Relaxed point defects in AlMn2Ni (F-43m)

Each is one defect in a periodic cell, named by the atoms that it adds and removes. Nearby atoms may have rearranged, and its site needn't be the most stable one. Unless it was free, the lattice is the bulk crystal's, which may come from another functional.

One Mn vacancy (Al16Mn31Ni16, net moment 12.7 μB), relaxed in r2SCAN:
63
Lattice="-5.9037 5.9037 -5.9037 5.9037 5.9037 -5.9037 5.9037 -5.9037 -5.9037" pbc="T T T"
Al 5.891 2.956 -14.747
Al 2.956 5.891 -14.747
Ni 4.408 4.408 -13.264
Mn 4.379 1.537 -13.234
Mn 1.537 4.379 -13.234
Mn 2.943 0.008 -11.799
Mn 0.008 2.943 -11.799
Mn 5.936 2.972 -11.827
Mn 2.972 5.936 -11.827
Al 5.891 5.891 -11.811
Al 0.204 0.204 -11.603
Al 2.748 2.748 -11.603
Mn 4.379 4.379 -10.392
Mn 4.379 -1.427 -10.271
Ni 4.504 1.476 -10.331
Mn 7.38 1.476 -10.331
Ni 10.255 1.476 -10.331
Mn -1.427 4.379 -10.271
Ni 1.476 4.504 -10.331
Mn 1.476 7.38 -10.331
Ni 1.476 10.255 -10.331
Al 2.748 0.204 -9.06
Al 0.204 2.748 -9.06
Al 5.891 -2.939 -8.852
Mn 0.008 0.008 -8.864
Mn 2.943 2.943 -8.864
Al -2.939 5.891 -8.852
Mn 5.884 5.884 -8.888
Mn 5.936 -0.02 -8.836
Al 5.9 2.964 -8.843
Mn 8.823 2.972 -8.836
Mn -0.02 5.936 -8.836
Al 2.964 5.9 -8.843
Mn 2.972 8.823 -8.836
Ni 4.408 -1.457 -7.399
Mn 1.537 -1.427 -7.429
Mn 4.379 1.415 -7.429
Mn -1.427 1.537 -7.429
Ni 7.38 1.476 -7.38
Ni -1.457 4.408 -7.399
Mn 1.415 4.379 -7.429
Ni 4.447 4.447 -7.36
Ni 1.476 7.38 -7.38
Ni 1.476 1.476 -7.303
Mn 7.319 4.477 -7.33
Mn 4.477 7.319 -7.33
Al 2.956 -2.939 -5.916
Mn 2.972 -0.02 -5.871
Al 5.891 -0.004 -5.916
Mn 5.884 2.92 -5.924
Al -2.939 2.956 -5.916
Mn -0.02 2.972 -5.871
Al 2.964 2.964 -5.907
Al -0.004 5.891 -5.916
Mn 2.92 5.884 -5.924
Mn 4.477 4.477 -4.488
Ni 1.476 -1.476 -4.428
Ni -1.476 1.476 -4.428
Mn 1.476 1.476 -4.428
Ni 4.428 1.476 -4.428
Ni 1.476 4.428 -4.428
Mn 2.972 2.972 -2.984
Ni 1.476 1.476 -1.552
